V3P2Se3 (P-62m)

V3P2Se3 was derived from V3As2Se3 (P-62m; itself a randomly generated crystal) by replacing As by P.

Structure relaxed by PBEsol in the program Quantum ESPRESSO. Also run on that structure: PBE (VASP). Relaxed separately: the machine-learned potential SevenNet-0.

Computing times, on virtual CPUs of a shared server
Method | k-points | One run
PBEsol (Quantum ESPRESSO) | 6×6×11 | 2.1 min on 6 CPUs
PBE (VASP) | 6×6×11 | not given
SevenNet-0 | n/a | under 1 s on 1 CPU
One run is the wall time to compute the 8-atom cell from scratch, at fixed geometry with those k-points, plus any analysis of its bands, orbitals and charges, which differs between methods.

The density of states is a broadened average over interpolated bands, and can be 20% or more from the value at the Fermi level itself. The formation energy's elemental references include orthorhombic P. The spins were started parallel, and another order may lie lower.

The crystal is hexagonal (P-62m). Its primitive cell in POSCAR format:
V3P2Se3
1.0
3.4632 -5.9985 0
3.4632 5.9985 0
0 0 3.0242
V P Se
3 2 3
Direct
0 0.4027 0.5
0.5973 0.5973 0.5
0.4027 0 0.5
0.6667 0.3333 0
0.3333 0.6667 0
0.7446 0 0.5
0 0.7446 0.5
0.2554 0.2554 0.5

Property | Method and value
Formation energy (eV/atom) | PBEsol gives −0.331, SevenNet-0 gives −0.224
Spin moment per atom (μB) | PBEsol gives 0.27, PBE gives 0.32
Volume per atom (Å³) | PBEsol gives 15.71, SevenNet-0 gives 17.58
Density of states at E_F (states/eV per atom) | PBEsol gives 0.81, PBE gives 0.74

It has no band gap in PBEsol, and the states at the Fermi level are mainly V d.

At 0 K, SevenNet-0 finds it unstable, with imaginary vibration at the zone centre (down to 134i cm⁻¹).